Relaxed structures: CdSe/Hg0.4375Cd0.5625Se on CdSe(001)

Each layer is strained to the substrate's lattice, and an alloy is one quasirandom cell.

Bulk Hg0.4375Cd0.5625Se, strained in its (001) plane (9 Cd, 7 Hg and 16 Se atoms), relaxed in r2SCAN+rVV10:
32
Lattice="8.6479 0 0 0 8.6479 0 0 0 12.3343" pbc="T T T"
Cd 4.327 4.329 0.772
Hg 8.643 4.329 0.78
Cd 4.326 8.644 0.774
Hg 8.643 8.644 0.782
Se 2.176 4.34 2.314
Se 6.468 4.324 2.329
Se 2.175 8.635 2.318
Se 6.468 8.647 2.331
Hg 2.171 2.165 3.859
Cd 6.484 2.162 3.853
Cd 2.165 6.486 3.862
Cd 6.48 6.485 3.858
Se 4.344 2.163 5.412
Se 8.636 2.175 5.392
Se 4.323 6.486 5.396
Se 8.646 6.467 5.378
Cd 4.33 4.329 6.933
Cd 8.644 4.326 6.935
Cd 4.328 8.644 6.928
Hg 8.642 8.642 6.927
Se 2.173 0 8.463
Se 2.164 4.323 8.452
Se 6.486 4.34 8.467
Se 6.471 8.634 8.479
Hg 2.168 2.165 10.018
Hg 6.478 2.166 10.018
Hg 2.172 6.483 10.018
Cd 6.48 6.483 10.019
Se 0 2.162 11.565
Se 4.323 2.163 11.589
Se 4.34 6.486 11.576
Se 8.638 6.487 11.55

A superlattice of the two layers (38 Cd, 10 Hg and 48 Se atoms), relaxed in r2SCAN:
96
Lattice="8.6479 0 0 0 8.6479 0 0 0 36.8464" pbc="T T T"
Cd 0 4.328 0.761
Cd 4.324 4.328 0.767
Cd 0 8.645 0.761
Cd 4.324 8.643 0.766
Se 2.16 4.324 2.292
Se 6.488 4.325 2.295
Se 2.161 8.647 2.291
Se 6.488 8.646 2.294
Cd 2.161 2.161 3.821
Cd 6.487 2.161 3.822
Cd 2.162 6.486 3.823
Cd 6.487 6.486 3.826
Se 4.324 2.162 5.349
Se 0 2.162 5.35
Se 0.001 6.486 5.353
Se 4.324 6.486 5.351
Cd 0 0 6.88
Cd 4.324 0 6.879
Cd 0 4.323 6.879
Cd 4.324 4.323 6.878
Se 2.162 0 8.407
Se 6.486 0 8.407
Se 2.162 4.324 8.407
Se 6.486 4.324 8.407
Cd 2.161 2.162 9.935
Cd 6.486 2.162 9.935
Cd 2.162 6.486 9.935
Cd 6.486 6.486 9.935
Se 0 2.162 11.464
Se 4.324 2.162 11.462
Se 0 6.486 11.464
Se 4.324 6.486 11.463
Cd 0 0 12.993
Cd 4.324 0 12.99
Cd 0 4.324 12.993
Cd 4.324 4.324 12.99
Se 2.163 0.001 14.52
Se 6.484 0.002 14.519
Se 2.163 4.323 14.521
Se 6.484 4.323 14.52
Cd 2.169 6.486 16.047
Cd 6.477 6.487 16.045
Cd 2.169 2.162 16.051
Cd 6.478 2.162 16.051
Se 4.324 2.161 17.588
Se 8.647 2.162 17.567
Se 4.324 6.488 17.585
Se 8.646 6.487 17.56
Cd 4.325 0 19.116
Cd 4.326 4.325 19.111
Hg 8.642 4.327 19.124
Hg 8.643 8.646 19.127
Se 2.177 4.339 20.658
Se 6.467 4.324 20.669
Se 2.176 8.636 20.664
Se 6.467 8.647 20.673
Hg 2.173 2.166 22.205
Cd 6.486 2.162 22.194
Cd 2.164 6.486 22.208
Cd 6.48 6.485 22.199
Se 8.636 2.175 23.737
Se 4.324 6.485 23.74
Se 8.645 6.465 23.722
Se 4.347 2.164 23.756
Cd 4.331 4.329 25.278
Cd 8.645 4.324 25.283
Cd 4.327 8.644 25.271
Hg 8.64 8.64 25.271
Se 2.172 0 26.807
Se 2.165 4.323 26.798
Se 6.487 4.34 26.814
Se 6.47 8.634 26.824
Hg 2.167 2.164 28.364
Hg 6.478 2.165 28.363
Hg 2.173 6.483 28.365
Cd 6.482 6.483 28.366
Se 4.322 2.163 29.937
Se 8.647 2.163 29.913
Se 4.342 6.485 29.923
Se 8.64 6.486 29.897
Cd 4.325 4.329 31.457
Hg 8.641 4.329 31.466
Cd 4.325 8.644 31.454
Hg 8.642 8.644 31.465
Se 2.174 4.34 33
Se 6.467 4.326 33.015
Se 2.175 8.633 32.999
Se 6.467 8.646 33.013
Hg 2.168 2.163 34.542
Cd 6.489 2.161 34.536
Cd 2.16 6.487 34.55
Cd 6.484 6.486 34.545
Se 4.344 2.162 36.092
Se 8.636 2.161 36.083
Se 4.323 6.486 36.079
Se 8.646 6.487 36.073
